Relaxed structures: amorphous SiO2/HfO2 with an oxide layer of 50% Ac and 50% Ce

Each slab has the added oxide between SiO2 below and HfO2 above. Learned potentials melted, quenched and relaxed it. DFT then relaxed only its middle, for up to 12 steps.

A slab (Ac4Ce4Hf24O110Si24), relaxed in r2SCAN:
166
Lattice="10.5 0 0 0 10.5 0 0 0 30" pbc="T T F"
O 7.251 0.693 5.475
O 0.292 7.362 5.506
O 4.544 0.043 5.559
O 1.915 9.595 5.63
O 9.718 9.804 5.591
O 3.735 7.748 5.7
O 5.562 2.706 5.949
O 0.119 4.393 5.923
Si 5.759 1.071 6.112
Si 0.486 8.895 6.075
Si 3.477 9.357 6.081
Si 8.717 0.44 6.207
O 9.642 1.796 6.205
O 4.323 5.068 6.205
Si 0.344 5.976 6.402
Si 3.5 6.407 6.662
Si 5.507 4.121 6.821
Si 10.071 3.192 6.918
O 1.92 6.02 6.88
O 6.832 5.11 6.952
O 9.479 6.137 7.332
O 5.866 0.78 7.708
O 8.721 3.647 7.682
O 0.529 8.757 7.709
O 3.595 9.379 7.709
O 8.28 10.356 7.678
Si 8.234 5.179 7.819
O 0.654 3.058 8.134
O 4.152 6.838 8.089
O 6.113 8.684 8.095
O 5.189 3.599 8.329
Si 6.819 10.139 8.361
Si 4.563 8.34 8.513
O 0.574 0.648 8.705
O 2.92 2.202 9.134
Si 0.458 9.596 9.081
Si 1.265 2.049 9.225
O 7.835 5.666 9.305
Si 4.219 3.111 9.55
O 4.255 8.685 10.048
O 1.645 8.894 9.969
O 9.648 9.442 9.996
O 6.792 10.281 9.966
O 10.168 5.05 10.317
O 3.525 4.356 10.427
O 5.241 2.374 10.545
Si 8.762 5.729 10.642
O 0.772 2.317 10.738
Si 2.893 8.386 10.862
O 2.99 6.769 11.128
O 8.84 7.268 11.17
O 7.909 2.201 11.332
Si 9.356 8.735 11.42
Si 3.964 5.525 11.496
O 5.548 5.721 11.514
Si 6.602 9.92 11.535
Si 6.343 2.229 11.724
Ce 1.012 4.352 11.845
O 8.027 4.986 11.878
O 5.853 8.664 12.104
O 8.191 9.697 12.055
O 2.756 9.159 12.276
O 6.078 0.742 12.351
O 0.107 8.945 12.419
Ce 9.513 1.326 12.505
Si 6.584 5.008 12.588
O 0.532 6.025 12.661
O 6.111 3.451 12.792
O 3.497 5.065 12.996
Si 1.446 9.586 13.15
O 1.168 0.658 13.254
O 10.415 3.062 13.331
O 3.055 2.659 14.005
O 6.569 5.811 13.969
O 8.996 0.694 14.431
Si 3.271 4.211 14.409
Ac 6.319 8.227 14.364
O 1.602 8.949 14.616
O 8.787 8.249 14.775
O 1.768 4.595 14.895
Ac 0.305 6.611 14.93
Ce 1.2 2.222 15.086
O 4.301 4.427 15.639
O 9.101 5.067 15.784
Hf 9.004 9.784 15.952
O 7.01 9.643 16.214
O 0.378 0.363 16.333
Ac 6.718 5.062 16.408
O 2.704 7.584 16.629
O 5.444 7.329 16.691
Hf 1.677 9.274 16.702
O 0.052 3.176 16.822
O 2.615 2.073 16.901
O 0.019 8.269 16.887
O 5.975 2.757 17.19
Si 9.722 4.503 17.16
Hf 3.995 3.342 17.508
O 0.114 5.716 17.807
O 7.849 6.874 17.919
Hf 6.605 8.53 17.937
Hf 3.774 6.758 18.058
O 8.674 9.303 18.142
O 8.515 4.173 18.212
O 2.694 4.829 18.181
O 5.166 5.2 18.379
O 5.694 -0.001 18.519
O 1.806 10.016 18.541
Hf 9.623 7.393 18.585
Ac 0.525 1.653 18.66
Hf 6.58 1.79 18.84
O 8.521 1.223 18.906
O 4.754 8.123 19.113
O 4.54 2.769 19.397
O 2.054 7.394 19.442
Ce 1.49 5.208 19.959
O 7.079 8.65 20.021
O 0.016 3.544 20.099
O 10.132 8.551 20.138
Hf 8.601 10.039 20.158
O 6.96 3.184 20.262
Hf 8.612 4.369 20.286
Hf 5.307 4.494 20.299
Hf 1.581 9.214 20.342
Hf 5.226 9.674 20.324
O 9.936 6.011 20.432
O 0.04 0.376 20.745
O 3.346 10.358 20.744
O 6.784 0.543 20.8
O 3.563 5.529 20.767
O 6.958 5.623 20.77
O 1.65 4.441 22.413
O 5.15 4.439 22.412
O 8.647 4.441 22.415
O 1.651 9.691 22.411
O 5.148 9.688 22.412
O 8.647 9.691 22.409
O 1.65 1.717 22.606
O 5.149 1.714 22.607
O 8.649 1.717 22.606
O 1.648 6.966 22.605
O 5.149 6.963 22.606
O 8.648 6.965 22.606
Hf 3.398 0.6 22.898
Hf 6.898 0.6 22.897
Hf 10.399 0.603 22.893
Hf 3.398 5.849 22.895
Hf 6.898 5.849 22.897
Hf 10.398 5.851 22.898
Hf 1.65 3.186 23.997
Hf 5.15 3.185 23.995
Hf 8.649 3.185 23.997
Hf 1.65 8.436 23.993
Hf 5.149 8.434 23.996
Hf 8.649 8.436 23.993
O 3.399 2.036 24.424
O 6.9 2.036 24.423
O 10.399 2.038 24.421
O 3.4 4.477 24.368
O 6.896 4.476 24.369
O 10.399 4.479 24.37
O 3.398 7.285 24.42
O 6.899 7.286 24.422
O 10.399 7.289 24.421
O 3.398 9.726 24.369
O 6.899 9.727 24.368
O 10.398 9.729 24.363

A slab (Ac4Ce4Hf24O110Si24), relaxed in r2SCAN:
166
Lattice="10.5 0 0 0 10.5 0 0 0 30" pbc="T T F"
O 6.674 5.241 5.401
O 9.338 4.465 5.542
O 5.724 2.921 5.646
O 8.583 6.984 5.631
O 5.652 0.36 5.775
O 0.932 2.723 5.918
O 3.814 4.537 5.856
O 0.122 8.522 5.873
O 7.84 9.416 5.869
Si 8.158 5.497 6.031
O 5.369 8.294 6.021
O 1.144 0.239 6.116
Si 5.435 4.437 6.1
O 3.397 1.702 6.209
O 3.029 6.829 6.237
Si 9.041 8.372 6.287
Si 5.002 1.686 6.391
Si 6.322 9.556 6.435
Si 0.051 3.935 6.496
Si 1.845 1.586 6.618
O 1.177 5.092 6.718
Si 1.333 9.261 6.72
Si 2.759 5.348 6.819
O 2.973 9.179 6.763
Si 4.019 7.942 6.853
O 5.596 4.886 7.662
O 8.157 5.403 7.658
O 5.412 1.902 7.937
O 9.838 3.473 7.89
O 8.956 8.503 7.909
O 6.14 9.698 8.053
O 1.737 1.59 8.238
O 4.577 7.365 8.29
O 0.969 8.95 8.276
O 3.217 5.222 8.402
Si 8.679 4.283 8.709
Si 4.744 5.787 8.715
Si 9.995 9.21 8.921
O 9.903 0.354 8.971
O 7.448 3.324 9.167
Si 6.164 2.342 9.304
Si 0.745 1.191 9.453
Si 5.819 10.009 9.597
O 4.168 10.065 9.713
O 6.537 0.93 9.99
O 9.151 5.084 10.014
O 5.144 3.072 10.317
O 5.211 5.642 10.272
O 10.089 8.459 10.342
O 1.632 0.246 10.433
O 0.294 2.442 10.366
O 2.309 8.26 10.637
O 6.434 8.947 10.574
Si 2.912 9.775 10.667
O 0.735 6.178 11.148
Si 0.843 7.804 11.202
Si 5.199 4.305 11.364
Si 9.833 5.397 11.442
Si 0.111 2.51 11.99
Ac 6.547 7.286 12.103
O 6.608 4.491 12.198
O 3.281 10.134 12.198
O 10.005 3.996 12.261
O 3.977 4.299 12.364
O 8.955 6.394 12.367
O 9.752 1.21 12.498
O 0.636 8.328 12.711
O 1.499 2.321 12.813
O 5.604 0.424 13.337
O 8.145 8.812 13.381
Si 4.264 10.036 13.529
Ce 7.754 0.429 13.605
O 4.652 8.453 13.635
Ce 1.095 0.181 13.675
Hf 9.68 7.577 14.108
Hf 7.324 4.483 14.17
O 6.349 6.299 14.322
O 8.094 2.572 14.375
Ac 3.142 3.394 14.366
O 3.209 0.267 14.562
O 10.423 9.496 14.8
O 8.972 5.553 14.853
O 3.186 5.896 14.944
O 5.519 3.76 15.004
Hf 4.804 7.187 15.349
O 0.847 7.067 15.38
O 0.408 1.488 15.552
O 7.908 0.267 15.726
Si 1.961 6.075 15.984
O 8.843 7.835 15.955
O 5.885 8.755 16.126
O 1.363 4.56 16.207
O 3.383 8.362 16.325
Ce 9.131 2.102 16.399
O 7.388 4.334 16.534
Si 5.722 4.254 16.581
O 5.185 5.752 16.793
Hf 8.708 6.002 16.88
Hf 7.662 9.117 17.044
Ac 1.015 9.021 17.076
O 5.007 3.185 17.541
O 2.231 6.416 17.622
Hf 4.618 9.252 17.712
O 9.344 9.908 17.892
O 7.511 7.135 17.963
O 9.602 4.152 18.056
O 10.182 6.675 18.104
O 8.346 1.861 18.349
Hf 1.051 4.792 18.294
O 3.032 10.34 18.289
O 6.43 9.683 18.535
O 2.409 3.539 18.81
O 4.486 7.61 18.75
O 0.573 0.654 19.561
Ce 4.34 3.462 19.634
O 6.549 4.277 19.576
O 1.19 8.444 19.608
Hf 9.202 0.245 19.714
Hf 8.361 3.602 19.66
Hf 2.84 7.128 19.793
Hf 2.369 0.065 20.144
O 1.222 5.823 20.062
Ac 6.398 6.819 20.072
Hf 10.15 7.16 20.09
O 3.94 5.543 20.5
O 8.832 5.525 20.496
O 8.924 8.8 20.523
O 3.498 1.665 20.578
O 8.718 1.951 20.699
O 3.427 8.886 20.687
O 5.047 0.117 22.256
O 10.299 0.125 22.261
O 5.041 3.62 22.252
O 10.292 3.634 22.258
O 5.049 7.115 22.259
O 10.3 7.139 22.268
O 2.512 3.623 22.444
O 2.518 0.123 22.453
O 7.768 0.124 22.457
O 7.764 3.63 22.451
O 2.518 7.126 22.456
O 7.77 7.128 22.463
Hf 3.628 1.874 22.733
Hf 8.878 1.879 22.738
Hf 3.632 5.372 22.735
Hf 8.882 5.378 22.747
Hf 3.634 8.874 22.74
Hf 8.886 8.879 22.752
Hf 1.045 0.127 23.846
Hf 6.294 0.122 23.844
Hf 1.044 3.627 23.841
Hf 6.29 3.622 23.84
Hf 6.295 7.121 23.848
Hf 1.05 7.128 23.851
O 4.993 1.873 24.21
O 10.244 1.886 24.212
O 4.997 5.366 24.213
O 10.251 5.382 24.221
O 4.998 8.87 24.217
O 10.25 8.886 24.232
O 2.188 1.878 24.263
O 7.435 1.875 24.263
O 2.194 5.373 24.262
O 7.44 5.371 24.272
O 2.193 8.879 24.268
O 7.44 8.875 24.274

A slab (Ac4Ce4Hf24O110Si24), relaxed in r2SCAN:
166
Lattice="10.5 0 0 0 10.5 0 0 0 30" pbc="T T F"
O 9.456 5.36 5.468
O 6.75 5.894 5.49
O 4.896 7.964 5.464
O 4.37 0.25 5.765
O 0.571 7.324 5.765
O 1.628 4.806 5.851
O 4.18 5.397 5.922
O 2.514 9.02 5.866
Si 5.356 6.507 6.083
O 6.089 2.103 6.231
O 3.513 2.834 6.209
Si 0.357 5.767 6.204
Si 4.083 9.208 6.189
O 0.042 10.028 6.218
Si 8.049 5.33 6.295
Si 1.043 8.726 6.425
Si 3.06 4.377 6.523
Si 4.574 1.642 6.582
O 7.927 3.803 6.803
O 8.487 1.21 7
Si 7.349 2.369 7.212
Si 9.803 0.37 7.423
O 8.207 6.273 7.615
O 5.62 6.753 7.666
O 0.142 5.611 7.824
O 4.476 9.098 7.769
O 1.114 8.47 8.017
O 0.369 1.413 8.127
O 2.906 4.525 8.146
O 4.504 1.344 8.187
Si 4.758 7.742 8.603
O 9.441 9.755 8.551
O 6.78 2.412 8.748
Si 9.351 6.058 8.729
O 3.315 7.041 8.77
Si 0.017 8.71 9.175
Si 5.589 1.519 9.428
Si 2.991 5.585 9.413
O 9.626 7.395 9.525
Si 0.304 1.926 9.613
O 0.772 3.526 9.714
O 8.889 5.004 9.872
O 5.55 7.961 9.971
O 6.295 0.224 10.122
O 9.249 2.335 10.09
Si 9.821 3.833 10.443
O 4.264 5.119 10.361
O 1.893 6.038 10.58
O 0.726 9.007 10.572
O 4.861 2.186 10.705
O 0.996 1.121 10.776
O 8.472 9.658 11.27
Si 5.156 7.953 11.532
Si 7.016 10.254 11.516
O 3.539 7.978 11.66
Si 4.563 5.26 11.949
O 2.789 3.065 12.01
O 10.148 4.025 11.995
Si 2.336 6.861 11.964
Si 4.3 2.564 12.167
O 5.676 6.481 12.159
O 5.991 9.135 12.222
Hf 0.998 2.363 12.395
Ce 10.236 9.242 12.465
O 5.169 3.921 12.607
O 7.132 0.879 12.697
O 3.263 5.75 12.807
O 1.176 7.402 12.908
O 9.744 1.235 13.087
Ac 8.332 5.517 13.12
O 1.786 0.665 13.389
O 4.337 1.464 13.356
O 8.819 7.952 13.432
Si 8.227 1.702 13.61
O 7.943 3.253 13.601
O 0.889 3.124 14.244
Si 3.183 0.721 14.263
O 3.678 9.799 14.794
O 10.443 9.547 14.933
O 8.326 1.093 15.15
O 10.079 5.281 15.101
O 7.249 5.742 15.299
Ce 0.234 1.019 15.397
Ac 7.729 9.091 15.432
Si 0.723 4.142 15.47
O 2.612 1.52 15.585
Ac 4.6 5.591 15.818
O 2.084 4.835 15.947
Ac 1.007 7.425 15.88
O 5.813 0.257 16.436
O 3.284 7.628 16.361
O 10.475 3.128 16.529
O 4.874 3.241 16.543
O 5.877 7.989 16.577
Hf 8.616 5.37 16.654
O 9.105 7.533 16.661
Hf 4.229 9.345 16.714
Hf 6.308 2.006 17.245
O 7.96 3.548 17.368
O 0.147 0.651 17.657
Ce 2.951 2.344 17.681
O 0.019 5.797 17.912
O 3.008 10.476 17.96
O 4.935 5.935 18.135
O 7.904 1.124 18.306
O 0.841 8.531 18.268
Hf 9.565 2.384 18.351
O 7.811 6.142 18.374
Hf 6.151 7.498 18.549
O 4.886 1.684 18.614
O 7.747 8.771 18.741
O 1.055 2.81 18.837
Hf 9.582 7.619 18.769
O 4.826 8.932 18.907
O 3.169 3.976 19.027
Hf 0.87 10.275 19.398
Ce 1.037 4.861 19.689
Hf 4.397 0.136 19.82
O 9.374 3.751 19.785
O 6.153 3.854 19.881
Hf 4.532 5.07 19.905
Hf 8.091 10.394 19.916
Hf 7.79 4.886 19.997
O 9.799 9.165 20.1
O 9.762 1.117 20.169
O 2.561 0.781 20.338
O 2.743 6.138 20.392
O 9.616 6.333 20.374
O 6.183 6.478 20.397
O 6.257 0.621 20.46
O 0.941 5.069 22.027
O 4.448 5.069 22.029
O 7.942 5.066 22.03
O 0.941 10.318 22.026
O 4.451 10.318 22.028
O 7.942 10.317 22.031
O 0.94 2.342 22.219
O 4.443 2.344 22.221
O 7.94 2.341 22.227
O 0.943 7.593 22.218
O 4.445 7.593 22.222
O 7.943 7.592 22.224
Hf 2.693 1.229 22.51
Hf 6.192 1.226 22.515
Hf 9.69 1.227 22.513
Hf 2.693 6.479 22.51
Hf 6.194 6.476 22.514
Hf 9.692 6.478 22.512
Hf 0.942 3.813 23.608
Hf 4.443 3.813 23.611
Hf 7.942 3.812 23.614
Hf 0.944 9.063 23.609
Hf 4.446 9.063 23.611
Hf 7.945 9.062 23.613
O 2.691 2.665 24.034
O 6.19 2.662 24.041
O 9.693 2.664 24.038
O 2.691 5.105 23.98
O 6.192 5.103 23.987
O 9.691 5.105 23.985
O 2.694 7.915 24.036
O 6.194 7.912 24.04
O 9.696 7.914 24.036
O 2.694 10.355 23.979
O 6.193 10.353 23.989
O 9.693 10.355 23.986

A slab (Ac4Ce4Hf24O110Si24), relaxed in r2SCAN:
166
Lattice="10.5 0 0 0 10.5 0 0 0 30" pbc="T T F"
O 3.771 7.743 5.463
O 9.585 5.311 5.567
O 9.933 0.17 5.742
O 9.465 2.635 5.69
O 1.26 6.575 5.741
O 5.697 9.625 5.744
O 1.648 9.165 5.841
O 7.476 1.032 6.104
O 9.752 8.157 6.12
O 6.062 6.858 6.235
Si 2.315 7.725 6.16
Si 10.224 6.617 6.305
Si 5.131 8.196 6.25
O 4.958 1.707 6.441
Si 9.016 1.282 6.458
Si 9.757 3.975 6.495
Si 0.182 9.459 6.457
Si 6.038 0.501 6.567
O 5.662 4.224 6.809
O 0.708 3.971 7.212
Si 4.71 3.021 7.379
O 3.136 3.356 7.407
Si 5.891 5.716 7.409
O 8.655 4.036 7.684
O 2.402 7.455 7.77
O 4.741 8.423 7.821
O 9.818 6.382 7.877
O 0.458 9.829 8.033
O 6.136 0.165 8.127
O 9.345 1.273 8.079
Si 1.774 3.389 8.277
O 4.539 5.926 8.3
O 7.151 5.95 8.398
Si 8.667 5.42 8.518
Si 3.788 7.325 8.577
O 1.317 1.88 8.708
Si 0.189 0.711 8.867
O 5.104 2.772 8.923
Si 6.603 10.342 9.649
O 2.22 4.041 9.702
O 8.132 9.999 9.844
O 8.932 5.242 10.1
O 3.546 7.446 10.153
O 5.84 9.014 10.213
O 0.065 0.375 10.428
Si 5.595 2.6 10.402
O 5.945 1.038 10.613
O 7.005 3.376 10.593
Ac 9.755 8.622 10.9
Si 8.402 4.046 11.104
Si 2.683 3.47 11.183
O 9.597 3.058 11.387
O 4.397 3.279 11.359
O 1.6 8.661 11.466
O 2.094 2.042 11.591
Si 3.012 8.009 11.585
Si 5.748 8.693 11.777
O 6.111 7.107 11.942
O 2.028 4.601 12.145
O 4.191 9.021 12.185
O 7.772 4.799 12.427
Ce 0.16 1.512 12.546
O 3.12 6.861 12.749
O 6.751 9.581 12.716
Si 7.183 6.288 12.868
O 8.481 7.236 12.879
O 10.082 9.509 13.195
Si 2.08 5.729 13.313
O 0.676 6.481 13.687
O 8.818 2.065 13.819
O 5.635 1.185 13.907
Ce 6.224 3.364 13.941
O 6.284 5.69 14.09
Si 6.416 10.231 14.19
O 1.364 1.855 14.264
Hf 9.836 7.882 14.301
Ac 3.251 0.191 14.422
O 2.799 5.056 14.574
O 5.386 9.247 14.916
O 7.718 0.067 15.111
Si 8.48 1.521 15.295
O 4.969 3.681 15.51
O 8.353 7.081 15.549
O 2.833 8.673 15.521
Ac 4.543 6.879 15.573
O 7.35 2.666 15.75
O 10.475 8.484 16.084
Ac 2.003 3.409 16.236
O 9.663 1.395 16.388
O 3.054 1.213 16.651
O 2.396 6.26 16.868
Si 8.024 6.407 16.94
Hf 1.625 8.159 16.931
O 6.475 5.9 16.967
O 8.93 5.084 17.348
Ce 6.167 3.747 17.438
O 4.134 4.398 18.248
O 1.47 9.77 18.243
O 8.412 7.249 18.334
Ce 9.832 0.544 18.411
O 4.209 7.353 18.426
O 1.22 1.95 18.525
O 7.817 2.068 18.506
O 7.946 9.887 18.512
O 4.725 9.964 18.541
Hf 3.031 0.669 18.613
O 4.906 2.022 18.567
O 1.11 4.623 18.552
O 1.042 7.221 18.784
Hf 2.875 5.9 18.881
Hf 9.97 5.867 18.951
Hf 6.36 0.528 19.073
O 6.44 4.19 19.649
Hf 1.103 3.215 20.094
Hf 4.512 3.317 20.141
Hf 4.65 8.434 20.072
Hf 8.027 8.383 20.086
O 9.935 9.57 20.095
Hf 8.074 3.11 20.21
O 9.693 4.343 20.188
Hf 1.248 8.65 20.231
O 2.921 9.719 20.302
O 2.943 1.893 20.429
O 2.827 4.427 20.439
O 9.838 1.845 20.49
O 6.375 9.654 20.496
O 9.698 7.046 20.617
O 2.867 7.138 20.621
O 6.37 7.183 20.558
O 6.371 1.837 20.68
O 1.093 2.999 22.246
O 4.599 2.998 22.239
O 8.097 2.999 22.242
O 1.098 8.25 22.256
O 4.6 8.251 22.256
O 8.101 8.253 22.257
O 1.097 0.472 22.443
O 4.598 0.471 22.442
O 8.098 0.471 22.45
O 1.099 5.724 22.443
O 4.599 5.724 22.439
O 8.098 5.726 22.444
Hf 2.848 1.588 22.726
Hf 6.347 1.587 22.727
Hf 9.847 1.589 22.732
Hf 2.849 6.841 22.737
Hf 6.348 6.842 22.736
Hf 9.849 6.842 22.738
Hf 1.097 4.252 23.83
Hf 4.598 4.251 23.824
Hf 8.096 4.251 23.828
Hf 1.097 9.506 23.838
Hf 4.597 9.505 23.839
Hf 8.098 9.503 23.842
O 2.849 2.959 24.195
O 6.346 2.957 24.197
O 9.844 2.959 24.203
O 2.848 8.212 24.21
O 6.349 8.209 24.212
O 9.851 8.211 24.213
O 2.847 0.155 24.26
O 6.344 0.152 24.264
O 9.849 0.154 24.264
O 2.849 5.4 24.257
O 6.345 5.398 24.257
O 9.847 5.399 24.258

A slab (Ac4Ce4Hf24O110Si24), relaxed in r2SCAN:
166
Lattice="10.5 0 0 0 10.5 0 0 0 30" pbc="T T F"
O 0.125 0.099 5.309
O 0.422 7.996 5.366
O 2.744 9.601 5.515
O 8.546 9.056 5.612
O 8.246 1.367 5.733
Si 1.164 9.407 5.774
O 7.656 3.997 5.917
O 8.871 6.288 5.876
Si 9.131 0.048 6.015
Si 9.46 7.758 6.096
O 4.395 0.877 6.465
O 6.388 6.367 6.452
O 4.925 8.612 6.53
Si 7.792 2.586 6.722
Si 7.702 5.45 6.651
Si 3.871 9.848 6.7
O 3.899 6.18 7.173
Si 5.206 7.167 7.213
O 3.931 3.467 7.276
O 6.352 2.299 7.376
O 1.158 9.436 7.386
Si 4.771 2.083 7.508
O 9.299 10.493 7.645
O 9.624 7.905 7.731
O 8.867 2.793 7.934
Si 3.706 4.853 8.108
Si 10.282 9.322 8.192
O 7.91 5.144 8.257
O 3.472 9.816 8.288
O 2.251 5.004 8.807
O 5.641 7.363 8.778
O 4.45 1.598 9.021
Si 8.786 3.986 9.045
O 4.785 4.948 9.338
Si 3.996 0.11 9.608
O 10.254 4.442 9.595
O 10.433 9.479 9.764
Si 1.332 4.423 9.974
Si 5.019 6.448 10.009
O 1.823 2.912 10.219
O 7.869 3.458 10.277
O 3.488 6.992 10.361
O 2.598 0.401 10.463
O 5.13 9.944 10.483
O 8.821 7.657 10.918
Si 10.152 8.468 11.02
Si 1.776 1.59 11.114
O 1.067 7.727 11.22
O 5.901 6.5 11.305
O 1.694 5.251 11.367
O 0.194 1.463 11.492
Si 2.328 6.795 11.451
O 8.085 0.82 11.688
Ce 6.793 2.572 11.812
Ac 6.794 8.671 11.83
Si 9.579 0.557 12.26
O 9.995 9.516 12.289
O 2.435 1.933 12.592
O 5.069 1.429 12.705
O 2.935 7.173 12.942
O 7.968 3.736 13.174
Si 3.613 1.036 13.34
O 3.01 10.003 13.291
O 5.152 8.739 13.687
O 9.616 1.098 13.806
Si 3.577 8.519 13.752
Ac 0.57 3.404 13.937
O 8.35 6.287 14.22
O 7.679 9.704 14.292
Si 7.966 4.746 14.481
O 2.912 4.155 14.628
O 3.692 1.483 14.895
Si 8.786 0.249 14.992
O 0.798 5.571 15.045
O 6.463 4.656 15.13
O 3.144 8.044 15.244
Hf 2.676 6.064 15.378
O 9.047 4.087 15.531
O 9.756 9.696 15.728
O 7.852 1.243 15.815
Ce 8.434 7.931 15.788
Ac 5.698 10.255 15.848
O 6.244 7.251 15.934
O 0.501 2.27 16.09
Hf 3.995 3.143 16.083
Si 6 5.722 16.324
O 4.426 5.249 16.433
O 5.49 2.166 16.757
Ce 10.477 4.923 17.116
O 9.545 6.652 17.125
O 1.948 10.485 17.069
Si 1.356 1.48 17.19
O 2.056 5.953 17.272
O 7.369 9.344 17.282
O 2.604 2.612 17.438
O 6.861 5.303 17.633
Ac 7.564 2.484 17.968
O 0.775 1.583 18.737
O 9.165 4.447 18.939
O 3.739 7.743 18.979
Ce 2.289 9.404 18.968
O 8.856 0.562 19.081
O 6.361 7.64 19.124
O 6.171 0.707 19.17
O 3.83 4.255 19.194
Hf 2.667 5.997 19.202
O 8.803 7.777 19.336
Hf 7.512 9.509 19.295
O 3.364 0.801 19.357
Hf 7.573 5.989 19.439
O 1.258 4.485 19.489
Hf 2.48 2.667 19.623
O 1.201 7.272 19.711
O 6.712 3.909 19.866
O 0.809 9.696 20.453
Hf 10.105 0.86 20.583
Hf 4.896 0.546 20.681
Hf 10.145 4.094 20.718
Hf 5.068 7.763 20.662
Hf 10.129 7.929 20.743
Hf 5.103 4.376 20.774
O 6.19 9.439 20.947
O 1.036 2.464 21.03
O 6.259 6.083 21.028
O 4.008 2.523 21.146
O 3.667 6.047 21.113
O 9.194 5.955 21.144
O 3.664 9.419 21.11
O 8.953 2.528 21.154
O 8.92 9.595 21.211
O 4.893 0.76 22.831
O 10.146 0.761 22.842
O 4.893 4.267 22.836
O 10.145 4.263 22.843
O 4.893 7.759 22.833
O 10.146 7.758 22.843
O 2.366 0.759 23.029
O 7.618 0.761 23.032
O 2.364 4.263 23.023
O 7.619 4.261 23.033
O 2.363 7.757 23.029
O 7.617 7.761 23.035
Hf 3.482 2.512 23.311
Hf 8.736 2.511 23.323
Hf 3.484 6.011 23.315
Hf 8.735 6.013 23.326
Hf 3.481 9.509 23.312
Hf 8.733 9.511 23.325
Hf 0.901 0.759 24.424
Hf 6.144 0.759 24.417
Hf 0.901 4.26 24.424
Hf 6.147 4.261 24.42
Hf 0.899 7.758 24.427
Hf 6.143 7.76 24.421
O 2.048 2.513 24.84
O 4.851 2.512 24.785
O 7.292 2.511 24.844
O 10.105 2.511 24.797
O 2.047 6.006 24.847
O 4.849 6.019 24.794
O 7.291 6.009 24.848
O 10.103 6.016 24.803
O 2.049 9.507 24.846
O 4.85 9.512 24.786
O 7.292 9.511 24.849
O 10.106 9.512 24.796
